Relaxed structures from a DFT study of SiH2(NEt2)2 adsorbed on a free monolayer of MoS2

They can include metastable forms and reference structures, such as a clean host or a free molecule. Learned potentials proposed many of the starting structures, and made any amorphous part.

A slab (C8H22Mo16N2S32Si), relaxed in r2SCAN+rVV10 with the first atom held:
81
Lattice="12.6927 0 0 -6.3464 10.9922 0 0 0 27" pbc="T T F"
S 1.587 0.916 5
S 4.763 0.916 4.999
S 7.938 0.913 5.003
S 11.109 0.917 5.004
S 0.003 3.664 5.004
S 3.176 3.667 5.002
S 6.351 3.666 5.002
S 9.523 3.663 5.005
S -1.582 6.412 5.005
S 1.589 6.413 5.006
S 4.764 6.413 5.005
S 7.938 6.412 5.005
S -3.169 9.159 5.002
S 0.004 9.159 5.005
S 3.176 9.159 5.005
S 6.35 9.159 5.002
Mo 0.003 1.832 6.559
Mo 3.175 1.833 6.554
Mo 6.351 1.833 6.554
Mo 9.523 1.831 6.561
Mo -1.583 4.578 6.559
Mo 1.59 4.58 6.56
Mo 4.764 4.58 6.559
Mo 7.937 4.58 6.56
Mo -3.169 7.327 6.56
Mo 0.003 7.329 6.562
Mo 3.177 7.327 6.562
Mo 6.351 7.329 6.56
Mo -4.757 10.077 6.555
Mo -1.584 10.078 6.557
Mo 1.59 10.075 6.561
Mo 4.765 10.077 6.557
S 1.592 0.915 8.114
S 4.763 0.923 8.106
S 7.933 0.917 8.114
S 11.11 0.915 8.116
S 0.004 3.663 8.116
S 3.177 3.663 8.114
S 6.35 3.662 8.114
S 9.523 3.663 8.117
S -1.583 6.409 8.116
S 1.589 6.411 8.118
S 4.766 6.41 8.115
S 7.938 6.412 8.117
S -3.172 9.162 8.109
S 0 9.162 8.118
S 3.181 9.16 8.112
S 6.351 9.161 8.116
H -1.839 10.229 10.348
H 1.739 8.698 10.437
H -1.914 7.926 10.612
H 3.204 10.489 10.73
H 3.167 6.681 10.766
H -3.965 9.28 11.108
H -0.407 10.853 11.132
H 8.251 0.57 11.257
H 4.094 1.495 11.309
C -1.425 10.486 11.329
H 0.947 7.462 11.384
H -4.231 7.557 11.362
H 3.946 8.111 11.434
C 1.769 8.188 11.414
C 3.089 7.443 11.545
C 9.156 0.054 11.584
C -2.18 8.166 11.656
C -3.679 8.426 11.728
H 9.9 0.805 11.857
C 4.1 0.614 11.957
H 3.069 0.301 12.123
N -1.358 9.267 12.13
H -1.938 7.28 12.249
H 3.163 6.951 12.517
N 1.499 9.124 12.495
H -3.988 8.631 12.755
C 2.516 10.127 12.766
H 4.522 0.904 12.921
H 3.449 9.647 13.089
Si -0.051 9.075 13.229
H 2.172 10.724 13.614
H -0.32 7.757 13.863
H -0.013 10.173 14.23

A slab (C8H22Mo16N2S32Si), relaxed in r2SCAN+rVV10 with the first atom held:
81
Lattice="12.6927 0 0 -6.3464 10.9922 0 0 0 27" pbc="T T F"
S 1.587 0.916 5
S 4.759 0.915 4.998
S 7.932 0.91 4.997
S 11.11 0.911 4.998
S 0.003 3.662 5.002
S 3.173 3.663 5.004
S 6.342 3.66 4.996
S 9.523 3.659 4.991
S -1.584 6.411 4.996
S 1.589 6.409 5.003
S 4.76 6.41 5.003
S 7.932 6.411 4.993
S -3.173 9.161 4.995
S 0.003 9.157 4.998
S 3.174 9.155 5.001
S 6.347 9.156 5.001
Mo 9.521 1.827 6.548
Mo 7.934 4.574 6.543
Mo -3.173 7.327 6.548
Mo 0 1.83 6.557
Mo 3.174 1.83 6.557
Mo 6.347 1.829 6.553
Mo -1.587 4.578 6.552
Mo 1.586 4.578 6.56
Mo 4.761 4.578 6.558
Mo 0.001 7.326 6.555
Mo 3.175 7.326 6.559
Mo 6.348 7.324 6.557
Mo -4.758 10.075 6.554
Mo -1.584 10.074 6.55
Mo 1.587 10.072 6.556
Mo 4.76 10.073 6.554
S 1.587 0.913 8.113
S 4.762 0.912 8.11
S 7.935 0.914 8.109
S 11.105 0.913 8.11
S -0.004 3.663 8.115
S 3.174 3.661 8.114
S 6.352 3.661 8.109
S 9.517 3.658 8.098
S -1.59 6.413 8.105
S 1.586 6.411 8.115
S 4.763 6.41 8.115
S 7.94 6.398 8.1
S -3.168 9.16 8.104
S -0.001 9.158 8.112
S 3.174 9.158 8.114
S 6.346 9.16 8.109
H 7.745 8.091 10.287
H -1.805 4.938 10.517
H 6.532 6.114 10.711
H -0.27 6.522 10.775
H 10.281 2.571 10.921
H 9.187 4.81 10.901
H -3.321 7.854 10.889
H -3.995 10.225 11.119
C -4.347 8.09 11.203
H 5.549 8.366 11.184
C -2.502 4.697 11.331
H 4.448 7.062 11.618
C 6.531 6.508 11.743
H -0.865 7.899 11.709
C 10.398 3.251 11.769
C -0.315 6.957 11.776
C -4.375 9.481 11.826
C 5.405 7.527 11.868
N 7.85 7.027 12.07
H 0.709 7.178 12.086
H -5.389 9.763 12.112
H -1.294 3.102 12.178
N -2.356 5.669 12.404
H 6.33 5.659 12.4
H 9.672 2.973 12.535
H -3.752 9.515 12.722
C -0.99 6.013 12.768
H -0.39 5.1 12.872
H 5.348 7.921 12.885
Si 8.933 6.282 13.176
H 8.097 5.238 13.831
H -1.005 6.481 13.756
H -3.215 7.226 14.189

A slab (C8H22Mo16N2S32Si), relaxed in r2SCAN+rVV10 with the first atom held:
81
Lattice="12.6927 0 0 -6.3464 10.9922 0 0 0 27" pbc="T T F"
S 1.587 0.916 5
S 4.762 0.917 4.997
S 7.933 0.916 5.004
S 11.105 0.914 5.003
S -0.004 3.664 4.996
S 3.176 3.668 4.998
S 6.345 3.667 5.007
S 9.514 3.665 5.003
S -1.59 6.415 5.003
S 1.587 6.417 5.001
S 4.76 6.414 5.007
S 7.93 6.413 5.008
S -3.178 9.159 5.003
S 0.002 9.159 5.001
S 3.174 9.161 5.007
S 6.346 9.162 5.008
Mo 1.584 4.582 6.55
Mo 0 1.832 6.555
Mo 3.174 1.835 6.552
Mo 6.346 1.832 6.558
Mo 9.519 1.833 6.559
Mo -1.59 4.581 6.554
Mo 4.758 4.582 6.562
Mo 7.931 4.581 6.563
Mo -3.175 7.329 6.561
Mo -0.001 7.329 6.558
Mo 3.172 7.329 6.562
Mo 6.346 7.33 6.563
Mo -4.76 10.08 6.561
Mo -1.587 10.075 6.552
Mo 1.586 10.077 6.56
Mo 4.76 10.077 6.563
S 1.593 0.925 8.113
S 4.759 0.911 8.103
S 7.933 0.917 8.115
S 11.106 0.919 8.115
S -0.002 3.666 8.1
S 3.164 3.666 8.109
S 6.343 3.663 8.12
S 9.521 3.665 8.116
S -1.587 6.411 8.114
S 1.584 6.409 8.115
S 4.758 6.415 8.119
S 7.932 6.413 8.119
S -3.172 9.164 8.115
S -0.003 9.161 8.113
S 3.171 9.161 8.118
S 6.348 9.163 8.12
H 4.333 2.654 10.329
H 0.285 0.236 10.458
H -0.53 2.358 10.607
H 1.293 4.068 10.751
H 6.351 1.312 10.852
H 4.979 4.748 10.876
H 3.276 5.189 11.026
H 3.912 1.124 11.055
H -0.288 4.732 11.2
C 4.382 2.09 11.273
C 0.512 0.256 11.535
C 0.492 4.024 11.491
C 5.842 1.867 11.644
C -0.082 2.621 11.577
C 4.207 5.065 11.582
H -4.981 10.58 11.684
H 6.373 2.813 11.774
N 0.915 1.607 11.9
H 4.506 6.039 11.974
H 5.422 9.693 11.965
H 11.111 0.328 12.123
H -0.909 2.616 12.303
N 3.593 2.749 12.299
C 5.652 10.709 12.296
H 0.896 4.357 12.45
H 5.924 1.299 12.573
C 4.043 4.066 12.724
Si 2.249 1.906 12.951
H 2.671 0.533 13.337
H 4.996 3.993 13.267
H 3.315 4.449 13.443
H 5.848 10.687 13.37
H 1.842 2.717 14.13

A slab (C8H22Mo16N2S32Si), relaxed in r2SCAN+rVV10 with the first atom held:
81
Lattice="12.6927 0 0 -6.3464 10.9922 0 0 0 27" pbc="T T F"
S 1.587 0.916 5
S 4.758 0.916 4.994
S 7.936 0.915 4.994
S 11.108 0.919 4.997
S 0.001 3.664 5
S 3.174 3.664 4.998
S 6.346 3.664 4.993
S 9.522 3.664 4.998
S -1.586 6.41 4.995
S 1.587 6.411 4.994
S 4.762 6.412 4.995
S 7.933 6.412 4.994
S -3.173 9.162 4.995
S 0 9.162 4.994
S 3.175 9.161 4.993
S 6.349 9.161 4.996
Mo 6.347 1.829 6.546
Mo 7.934 4.579 6.549
Mo -3.171 7.329 6.548
Mo 0 7.33 6.548
Mo 3.175 7.33 6.548
Mo 1.587 10.076 6.549
Mo 4.761 10.077 6.548
Mo 0.001 1.833 6.556
Mo 3.175 1.833 6.554
Mo 9.52 1.832 6.553
Mo -1.585 4.581 6.554
Mo 1.588 4.581 6.553
Mo 4.761 4.581 6.552
Mo 6.347 7.329 6.551
Mo -4.759 10.076 6.553
Mo -1.587 10.077 6.55
S 1.588 0.916 8.11
S 4.762 0.916 8.107
S 7.932 0.915 8.107
S 11.106 0.915 8.109
S 0.002 3.666 8.111
S 3.176 3.666 8.11
S 6.347 3.656 8.1
S 9.518 3.665 8.11
S -1.585 6.415 8.108
S 1.586 6.417 8.101
S 4.76 6.415 8.108
S 7.938 6.413 8.099
S -3.172 9.159 8.108
S -0.001 9.16 8.105
S 3.176 9.161 8.103
S 6.345 9.162 8.107
H 6.596 5.349 10.326
H 2.983 7.108 10.416
H 6.864 7.658 10.578
H 1.419 5.422 10.802
H 1.761 9.257 10.792
H 5.076 4.883 11.054
H 8.752 6.091 11.11
H 6.738 3.072 11.317
H 2.677 4.279 11.285
C 6.117 5.146 11.291
H 3.937 8.283 11.29
C 3.057 7.635 11.381
H -3.501 7.778 11.364
H 0.9 7.906 11.523
C 1.822 4.857 11.646
C 7.084 7.387 11.625
C 1.817 8.498 11.575
C 8.546 6.972 11.723
C 6.795 3.956 11.959
H 1.049 4.158 11.972
N 6.143 6.375 12.077
H 7.844 4.166 12.169
H 6.922 8.29 12.219
N 3.306 6.695 12.464
H 1.844 9.001 12.543
C 2.23 5.774 12.794
H -3.877 6.74 12.755
H 6.305 3.718 12.906
H 1.348 6.326 13.143
Si 4.864 6.68 13.183
H 2.564 5.169 13.64
H 5.224 7.996 13.775
H 4.763 5.621 14.222

The free adsorbate (C8H22N2Si), relaxed in r2SCAN+rVV10:
33
C8H22N2Si
Si -0.161 -0.522 1.144
H -0.262 0.452 2.269
H -0.316 -1.899 1.699
C -3.837 -0.816 0.319
C -2.492 -1.377 -0.133
N -1.386 -0.437 -0.053
C -1.427 0.685 -0.987
C -1.831 2.015 -0.358
H -3.781 -0.464 1.351
H -4.149 0.021 -0.308
H -4.612 -1.584 0.256
H -2.24 -2.246 0.48
H -2.583 -1.738 -1.167
H -0.44 0.803 -1.45
H -2.121 0.428 -1.795
H -1.119 2.303 0.418
H -2.817 1.953 0.104
H -1.848 2.809 -1.109
C 2.706 1.899 0.068
C 2.317 0.767 1.012
N 1.358 -0.166 0.439
C 1.801 -0.922 -0.726
C 2.956 -1.877 -0.447
H 1.819 2.438 -0.272
H 3.237 1.532 -0.812
H 3.365 2.605 0.576
H 3.223 0.242 1.341
H 1.867 1.189 1.912
H 0.94 -1.489 -1.095
H 2.079 -0.238 -1.539
H 3.859 -1.341 -0.151
H 2.696 -2.57 0.355
H 3.195 -2.456 -1.34
